Relaxed structures from a DFT study of Ruddlesden-Popper Sr2TiO4; (001) film at +1% biaxial strain

They can include metastable forms, forms that only their symmetry keeps from distorting, and reference structures, such as a clean host or a free molecule. Many lattices were held, and may come from another functional. Learned potentials proposed many of the starting structures, and made any amorphous part.

A crystal, started in the Ruddlesden–Popper n = 1 structure (Sr2TiO4), relaxed in PBEsol while clamped as a (001) film:
{"group": "I4/mmm", "cell": {"a": 3.911, "c": 12.416}, "sites": [["O", "4c", 0, 0.5, 0], ["O", "4e", 0, 0, 0.1586], ["Sr", "4e", 0, 0, 0.3555], ["Ti", "2a", 0, 0, 0]]}

A crystal, started in the Ruddlesden–Popper n = 1 structure (Sr2TiO4), relaxed in LDA while clamped as a (001) film:
{"group": "I4/mmm", "cell": {"a": 3.873, "c": 12.299}, "sites": [["O", "4c", 0, 0.5, 0], ["O", "4e", 0, 0, 0.159], ["Sr", "4e", 0, 0, 0.3555], ["Ti", "2a", 0, 0, 0]]}
